Relaxed crystal structures

Sr2CuSi (P63/mmc), relaxed in r2SCAN+rVV10:
{"group": "P6_3/mmc", "cell": {"a": 4.216, "c": 16.228}, "sites": [["Sr", "4f", "1/3", "2/3", 0.1219], ["Cu", "2b", 0, 0, 0.25], ["Si", "2d", "1/3", "2/3", 0.75]]}

SrCu2Si (P63/mmc), relaxed in r2SCAN+rVV10:
{"group": "P6_3/mmc", "cell": {"a": 4.113, "c": 10.526}, "sites": [["Sr", "2c", "1/3", "2/3", 0.25], ["Cu", "4f", "1/3", "2/3", 0.536], ["Si", "2a", 0, 0, 0]]}

CsCu2Si (P63/mmc), relaxed in r2SCAN+rVV10:
{"group": "P6_3/mmc", "cell": {"a": 4.114, "c": 13.002}, "sites": [["Cs", "2c", "1/3", "2/3", 0.25], ["Cu", "4f", "1/3", "2/3", 0.5146], ["Si", "2a", 0, 0, 0]]}

RbCu2Si (P63/mmc), relaxed in r2SCAN+rVV10:
{"group": "P6_3/mmc", "cell": {"a": 4.112, "c": 12.294}, "sites": [["Rb", "2c", "1/3", "2/3", 0.25], ["Cu", "4f", "1/3", "2/3", 0.5158], ["Si", "2a", 0, 0, 0]]}

RbCu2Si (P63/mmc), relaxed in r2SCAN:
{"group": "P6_3/mmc", "cell": {"a": 4.126, "c": 12.43}, "sites": [["Rb", "2c", "1/3", "2/3", 0.25], ["Cu", "4f", "1/3", "2/3", 0.5148], ["Si", "2a", 0, 0, 0]]}

CsCu4As2 (P63/mmc), relaxed in r2SCAN+rVV10:
{"group": "P6_3/mmc", "cell": {"a": 4.083, "c": 18.491}, "sites": [["Cs", "2d", "1/3", "2/3", 0.75], ["Cu", "4e", 0, 0, 0.0735], ["Cu", "4f", "1/3", "2/3", 0.5301], ["As", "4f", "1/3", "2/3", 0.1032]]}

CsCu4Sb2 (P63/mmc), relaxed in r2SCAN+rVV10:
{"group": "P6_3/mmc", "cell": {"a": 4.255, "c": 19.576}, "sites": [["Cs", "2d", "1/3", "2/3", 0.75], ["Cu", "4e", 0, 0, 0.064], ["Cu", "4f", "1/3", "2/3", 0.5316], ["Sb", "4f", "1/3", "2/3", 0.104]]}

CsPd2Cu2As2 (P63/mmc), relaxed in r2SCAN:
{"group": "P6_3/mmc", "cell": {"a": 4.246, "c": 18.524}, "sites": [["Cs", "2d", "1/3", "2/3", 0.75], ["Cu", "4e", 0, 0, 0.0723], ["Pd", "4f", "1/3", "2/3", 0.5368], ["As", "4f", "1/3", "2/3", 0.1025]]}

CsSrCu4Si2 (P63/mmc), relaxed in r2SCAN+rVV10:
{"group": "P6_3/mmc", "cell": {"a": 4.122, "c": 23.385}, "sites": [["Cs", "2c", "1/3", "2/3", 0.25], ["Sr", "2a", 0, 0, 0], ["Cu", "4e", 0, 0, 0.1266], ["Cu", "4f", "1/3", "2/3", 0.104], ["Si", "4f", "1/3", "2/3", 0.607]]}

NaCu2Si (P63/mmc), relaxed in r2SCAN:
{"group": "P6_3/mmc", "cell": {"a": 4.072, "c": 10.294}, "sites": [["Na", "2c", "1/3", "2/3", 0.25], ["Cu", "4f", "1/3", "2/3", 0.5241], ["Si", "2a", 0, 0, 0]]}

KCu2Si (P63/mmc), relaxed in r2SCAN:
{"group": "P6_3/mmc", "cell": {"a": 4.112, "c": 11.823}, "sites": [["K", "2c", "1/3", "2/3", 0.25], ["Cu", "4f", "1/3", "2/3", 0.5169], ["Si", "2a", 0, 0, 0]]}

CsKCu4Si2 (P63/mmc), relaxed in r2SCAN+rVV10:
{"group": "P6_3/mmc", "cell": {"a": 4.105, "c": 24.706}, "sites": [["Cs", "2c", "1/3", "2/3", 0.25], ["K", "2a", 0, 0, 0], ["Cu", "4e", 0, 0, 0.1267], ["Cu", "4f", "1/3", "2/3", 0.1103], ["Si", "4f", "1/3", "2/3", 0.6186]]}

RbCu2Si (R-3m), relaxed in r2SCAN+rVV10:
{"group": "R-3m", "cell": {"a": 4.109, "c": 18.433}, "sites": [["Rb", "3b", 0, 0, 0.5], ["Cu", "6c", 0, 0, 0.3228], ["Si", "3a", 0, 0, 0]]}

RbCu2Si (Cmmm), relaxed in r2SCAN+rVV10:
{"group": "Cmmm", "cell": {"a": 4.147, "b": 7.118, "c": 6.248}, "sites": [["Rb", "2c", 0.5, 0, 0.5], ["Cu", "4i", 0, 0.3314, 0], ["Si", "2a", 0, 0, 0]]}
